Relaxed point defects in LaLuO3 (Pnma)

Each is one defect in a periodic cell, named by the atoms that it adds and removes. Nearby atoms may have rearranged, and its site needn't be the most stable one. Unless it was free, the lattice is the bulk crystal's, which may come from another functional.

O in place of one La atom (La15Lu16O49, charge -3), loosely relaxed in r2SCAN:
80
Lattice="0 0 11.6353 -6.0086 -8.3727 5.8177 6.0086 -8.3727 5.8177" pbc="T T T"
La -0.244 -2.173 2.965
O 1.237 -3.76 4.08
O -1.789 -3.587 4.653
O -0.298 -6.251 5.101
Lu -5.954 -8.301 5.815
Lu -0.029 -4.145 5.84
Lu 0.022 -8.345 5.872
La -2.685 -6.27 5.894
La 3.189 -6.102 5.894
O 0.321 -2.085 6.52
O -3.955 -8.037 6.696
O 4.265 -7.967 7.026
O 1.706 -4.698 7.05
O 1.674 -7.647 7.094
O -1.223 -7.804 7.59
O -1.219 -4.705 7.589
O -2.745 -10.43 8.015
O 3.349 -10.44 8.078
O 5.32 -8.12 8.066
La 0.249 -6.246 8.635
Lu 3.007 -12.534 8.733
Lu -3.127 -8.305 8.71
La -0.336 -10.483 8.817
Lu 3.009 -8.341 8.786
La -0.314 -2.071 8.81
O -3.146 -6.272 9.459
O 2.667 -6.254 9.47
O 1.184 -11.995 9.84
O 1.192 -8.928 9.879
O 1.203 -3.626 9.878
O -4.749 -9.107 9.95
O -1.794 -11.953 10.471
O -1.819 -8.867 10.479
O -1.827 -3.728 10.513
O 4.074 -8.761 10.678
O -0.285 -14.657 10.829
O -0.238 -6.286 10.998
La 2.667 -10.505 11.577
La -3.266 -10.435 11.553
Lu -5.988 -8.359 11.596
Lu 0.009 -8.386 11.635
Lu 0.043 -4.178 11.629
Lu 0.013 -12.635 11.668
La -2.65 -6.253 11.681
La 3.304 -6.334 11.672
O 0.307 -2.094 12.318
O 0.266 -10.478 12.367
O 1.988 -12.908 12.568
O -4.098 -7.854 12.707
O 1.838 -7.871 12.79
O 1.873 -4.714 12.753
O -1.454 -13.124 13.141
O -1.111 -7.854 13.458
O -1.096 -4.664 13.473
O 4.98 -8.021 13.556
O 3.277 -10.486 13.837
O -2.678 -10.436 13.864
Lu 2.892 -12.606 14.535
Lu 3.069 -8.39 14.549
Lu -3.003 -8.347 14.531
La 0.37 -6.277 14.472
Lu -2.965 -12.549 14.555
La -0.273 -10.358 14.668
O 2.81 -6.267 15.146
O -3.313 -6.257 15.216
O -4.782 -8.931 15.677
O 1.236 -8.793 15.722
O 1.265 -11.796 15.753
O 4.304 -9.083 16.209
O -1.755 -11.97 16.293
O -1.745 -8.902 16.266
O -0.364 -14.619 17.302
Lu 0.043 -12.519 17.419
La 2.797 -10.474 17.379
La -3.303 -10.376 17.353
O 0.37 -10.405 18.188
O 1.934 -13.014 18.522
O -1.025 -12.822 19.364
La 0.286 -14.619 20.153
Lu -2.959 -12.523 20.333

O in place of one La atom (La15Lu16O49, charge -2, atomic moments summing to 0.9 μB), loosely relaxed in r2SCAN:
80
Lattice="0 0 11.6353 -6.0086 -8.3727 5.8177 6.0086 -8.3727 5.8177" pbc="T T T"
La -0.253 -2.192 2.978
O 1.218 -3.763 4.063
O -1.784 -3.58 4.654
O -0.281 -6.254 5.106
Lu -5.912 -8.293 5.772
Lu -0.02 -4.152 5.837
Lu 0.024 -8.353 5.87
La -2.665 -6.261 5.889
La 3.204 -6.077 5.86
O 0.315 -2.083 6.515
O -3.941 -8.036 6.685
O 1.73 -4.672 7.029
O 4.293 -7.984 7.052
O 1.699 -7.661 7.078
O -1.207 -7.814 7.595
O -1.204 -4.688 7.594
O -2.746 -10.431 8.017
O 5.321 -8.095 8.047
O 3.342 -10.435 8.073
La 0.239 -6.241 8.646
Lu 3.003 -12.534 8.74
Lu -3.118 -8.305 8.706
La -0.344 -10.493 8.821
Lu 2.958 -8.365 8.8
La -0.315 -2.091 8.789
O -3.119 -6.275 9.457
O 2.655 -6.262 9.466
O 1.184 -11.993 9.854
O -4.75 -9.104 9.945
O 1.184 -8.934 9.887
O 1.209 -3.616 9.877
O -1.821 -12 10.492
O -1.813 -8.889 10.47
O -1.821 -3.715 10.506
O 4.078 -8.765 10.657
O -0.28 -14.653 10.829
O -0.24 -6.277 11.002
La 2.666 -10.508 11.6
La -3.266 -10.444 11.559
Lu -5.982 -8.355 11.592
Lu -0.006 -8.386 11.639
Lu 0.038 -4.164 11.628
Lu 0.019 -12.634 11.683
La 3.287 -6.337 11.673
La -2.656 -6.248 11.684
O 0.306 -2.076 12.326
O 0.262 -10.48 12.371
O 2.006 -12.898 12.562
O -4.114 -7.836 12.72
O 1.868 -4.71 12.746
O 1.836 -7.882 12.795
O -1.448 -13.132 13.147
O -1.135 -7.824 13.441
O -1.094 -4.642 13.476
O 4.968 -8.023 13.553
O 3.282 -10.479 13.869
O -2.679 -10.442 13.865
Lu 2.892 -12.614 14.54
Lu -2.999 -8.35 14.525
La 0.356 -6.263 14.462
Lu -2.959 -12.563 14.554
Lu 3.06 -8.379 14.552
La -0.276 -10.369 14.674
O 2.792 -6.259 15.137
O -3.306 -6.258 15.22
O -4.789 -8.934 15.664
O 1.242 -8.804 15.731
O 1.269 -11.81 15.763
O -1.747 -11.969 16.285
O 4.293 -9.026 16.25
O -1.738 -8.905 16.263
O -0.376 -14.623 17.306
Lu 0.037 -12.53 17.425
La 2.768 -10.5 17.374
La -3.289 -10.395 17.353
O 0.365 -10.412 18.192
O 1.934 -13.004 18.523
O -1.031 -12.828 19.367
La 0.299 -14.613 20.149
Lu -2.97 -12.518 20.323

O in place of one La atom (La15Lu16O49, charge -4, atomic moments summing to 0.9 μB), loosely relaxed in r2SCAN:
80
Lattice="0 0 11.6353 -6.0086 -8.3727 5.8177 6.0086 -8.3727 5.8177" pbc="T T T"
La -0.251 -2.164 2.979
O 1.263 -3.782 4.096
O -1.788 -3.574 4.649
O -0.283 -6.24 5.09
Lu -0.049 -4.138 5.843
Lu 0.019 -8.331 5.906
Lu 5.94 -8.312 5.903
La -2.706 -6.296 5.912
La 3.125 -6.079 5.874
O 0.307 -2.065 6.48
O 3.892 -8.127 6.63
O -4 -8.041 6.715
O 1.684 -4.615 7.087
O 1.521 -7.533 7.218
O -1.276 -7.778 7.574
O -1.231 -4.704 7.585
O -2.741 -10.429 7.999
O 3.331 -10.458 8.109
O 5.382 -8.232 8.165
Lu 3.006 -12.542 8.738
Lu -3.132 -8.305 8.718
Lu 3.109 -8.29 8.674
La 0.238 -6.23 8.669
La -0.309 -10.468 8.837
La -0.247 -2.098 8.787
O -3.151 -6.267 9.468
O 2.702 -6.236 9.481
O 1.186 -12.005 9.856
O 1.239 -8.935 9.899
O 1.244 -3.617 9.927
O -4.695 -9.141 9.992
O -1.78 -11.957 10.456
O -1.792 -8.886 10.465
O -1.829 -3.781 10.538
O 4.074 -8.729 10.672
O -0.308 -14.67 10.841
O -0.232 -6.299 11.04
La -3.265 -10.464 11.548
La 2.661 -10.471 11.532
Lu 0.014 -8.401 11.633
Lu -5.967 -8.33 11.574
Lu 0.053 -4.187 11.644
Lu 0.005 -12.649 11.686
La 3.323 -6.386 11.675
La -2.644 -6.228 11.681
O 0.288 -2.119 12.334
O 0.255 -10.49 12.385
O 1.975 -12.941 12.578
O -4.11 -7.818 12.725
O 1.843 -7.912 12.802
O 1.868 -4.754 12.767
O -1.476 -13.123 13.137
O 4.963 -7.969 13.503
O -1.098 -7.866 13.473
O -1.092 -4.675 13.489
O 3.284 -10.498 13.785
O -2.689 -10.426 13.87
Lu 2.891 -12.588 14.531
Lu 3.101 -8.421 14.541
Lu -3.007 -8.34 14.525
La 0.4 -6.285 14.462
Lu -2.942 -12.545 14.577
La -0.267 -10.331 14.695
O 2.84 -6.278 15.111
O -3.316 -6.259 15.231
O -4.762 -8.929 15.704
O 1.272 -11.769 15.754
O 1.29 -8.766 15.78
O 4.419 -9.23 16.053
O -1.716 -11.889 16.28
O -1.742 -8.864 16.275
O -0.356 -14.589 17.235
La -3.333 -10.327 17.341
Lu 0.056 -12.499 17.432
La 2.863 -10.429 17.395
O 0.407 -10.38 18.214
O 1.937 -13.015 18.532
O -1.008 -12.826 19.362
La 0.288 -14.629 20.188
Lu -2.945 -12.518 20.308

O in place of one Lu atom (La16Lu15O49, charge -3), loosely relaxed in r2SCAN:
80
Lattice="0 0 11.6353 -6.0086 -8.3727 5.8177 6.0086 -8.3727 5.8177" pbc="T T T"
La -0.177 -2.288 2.817
O 1.221 -3.822 4.026
O -1.789 -3.679 4.665
O -0.246 -6.311 5.141
La 3.367 -6.434 5.762
La -2.704 -6.344 5.834
Lu 0.018 -0.048 5.76
Lu 0.019 -4.196 5.857
O 0.294 -2.122 6.576
O -3.937 -7.913 6.887
O 1.887 -4.777 6.922
O 1.839 -7.907 6.957
O 4.634 -7.533 7.402
O -1.207 -4.896 7.533
O -1.07 -8.037 7.667
O -2.755 -10.501 7.947
O 3.385 -10.432 8.078
O 5.341 -8.272 8.453
La 0.371 -6.388 8.547
Lu -3.015 -8.411 8.743
Lu -2.945 -4.21 8.675
La -0.321 -10.384 8.755
Lu 3.079 -8.367 8.788
La -0.338 -1.893 8.964
O -3.314 -6.314 9.396
O 2.713 -6.244 9.461
O 1.164 -8.845 9.797
O 1.184 -3.555 9.816
O 1.232 -11.896 9.852
O -4.704 -9.176 9.961
O -1.784 -11.925 10.381
O -1.788 -8.982 10.479
O -1.834 -3.694 10.488
O 3.981 -8.752 10.776
O -0.339 -6.307 10.796
O -0.426 -14.442 10.869
La -3.315 -10.517 11.509
La 2.698 -10.501 11.519
Lu 0.06 -4.268 11.538
Lu -0.016 -12.476 11.578
Lu -0.011 -8.353 11.599
La 3.361 -6.362 11.731
La -2.709 -6.221 11.68
O 0.331 -10.41 12.339
O 0.3 -2.264 12.281
O -4.148 -7.818 12.648
O 1.836 -13.102 12.699
O 1.776 -7.817 12.74
O 1.78 -4.863 12.782
O -1.196 -7.681 13.302
O 4.865 -7.964 13.443
O -1.134 -4.667 13.402
O -1.096 -12.877 13.454
O 3.277 -10.523 13.791
O -2.66 -10.428 13.796
La 0.366 -14.522 14.338
Lu -2.959 -8.339 14.418
Lu 2.928 -8.445 14.483
La 0.332 -6.25 14.458
Lu -3.014 -12.528 14.561
La -0.326 -10.562 14.621
O 2.745 -6.333 15.148
O -3.317 -6.243 15.166
O -4.793 -8.785 15.467
O 1.148 -12.152 15.568
O 1.108 -8.916 15.599
O 4.015 -8.951 16.242
O -1.803 -11.907 16.299
O -1.851 -8.745 16.276
O -0.264 -14.676 16.681
La -3.564 -10.114 17.32
Lu -0.011 -12.585 17.432
La 2.787 -10.465 17.418
Lu 0.013 -8.418 17.414
O 0.353 -10.494 18.104
O 1.928 -12.953 18.475
O -1.163 -13.229 19.177
Lu -2.948 -12.582 20.267
Lu 2.991 -12.548 20.342
La 0.255 -14.853 20.443

O in place of one Lu atom (La16Lu15O49, charge -2, atomic moments summing to 0.9 μB), loosely relaxed in r2SCAN:
80
Lattice="0 0 11.6353 -6.0086 -8.3727 5.8177 6.0086 -8.3727 5.8177" pbc="T T T"
La -0.2 -2.32 2.86
O 1.216 -3.828 4.027
O -1.789 -3.667 4.659
O -0.248 -6.307 5.136
La 3.311 -6.382 5.719
La -2.717 -6.343 5.839
Lu 0.006 -4.193 5.856
O 0.298 -2.119 6.574
O -3.977 -7.874 6.926
O 1.856 -7.899 6.942
O 1.875 -4.766 6.92
O 4.685 -7.594 7.39
O -1.209 -4.877 7.534
O -1.073 -8.011 7.661
O -2.746 -10.494 7.947
O 3.375 -10.43 8.063
O 5.31 -8.259 8.408
La 0.345 -6.348 8.549
La -0.333 -10.429 8.749
Lu -3.002 -8.409 8.747
Lu -2.93 -4.188 8.687
Lu 2.974 -8.404 8.789
La -0.323 -1.907 8.956
O -3.289 -6.3 9.406
O 2.73 -6.273 9.417
O 1.162 -8.893 9.805
O 1.175 -3.576 9.82
O 1.226 -11.909 9.871
O -4.714 -9.166 9.941
O -1.8 -11.978 10.392
O -1.774 -9.019 10.468
O -1.816 -3.651 10.48
O 4.056 -8.787 10.661
O -0.339 -6.307 10.8
O -0.437 -14.467 10.949
La -3.321 -10.529 11.51
La 2.705 -10.507 11.526
Lu -0.028 -12.468 11.598
Lu -5.968 -8.409 11.585
Lu -0.012 -8.364 11.6
Lu 0.053 -4.26 11.552
La 3.379 -6.33 11.711
La -2.705 -6.217 11.7
O 0.284 -2.264 12.326
O 0.341 -10.417 12.362
O 1.846 -13.086 12.708
O -4.14 -7.821 12.651
O 1.813 -7.826 12.691
O 1.79 -4.851 12.765
O -1.184 -7.701 13.315
O 4.854 -7.94 13.408
O -1.142 -4.683 13.409
O -1.096 -12.905 13.471
O 3.303 -10.512 13.788
O -2.664 -10.435 13.796
La 0.43 -14.472 14.347
Lu -2.963 -8.341 14.423
Lu 2.925 -8.443 14.463
La 0.332 -6.253 14.459
Lu -3.013 -12.526 14.561
La -0.337 -10.542 14.644
O 2.754 -6.321 15.12
O -3.343 -6.246 15.171
O -4.791 -8.796 15.484
O 1.155 -12.148 15.569
O 1.107 -8.896 15.593
O 4.017 -8.879 16.242
O -1.815 -11.941 16.318
O -1.855 -8.774 16.282
O -0.247 -14.677 16.657
La -3.578 -10.132 17.333
Lu 0.004 -12.586 17.44
La 2.8 -10.432 17.401
Lu 0.004 -8.415 17.413
O 0.368 -10.488 18.099
O 1.942 -12.945 18.467
O -1.149 -13.224 19.192
Lu -2.957 -12.575 20.251
Lu 2.979 -12.549 20.343
La 0.224 -14.875 20.496
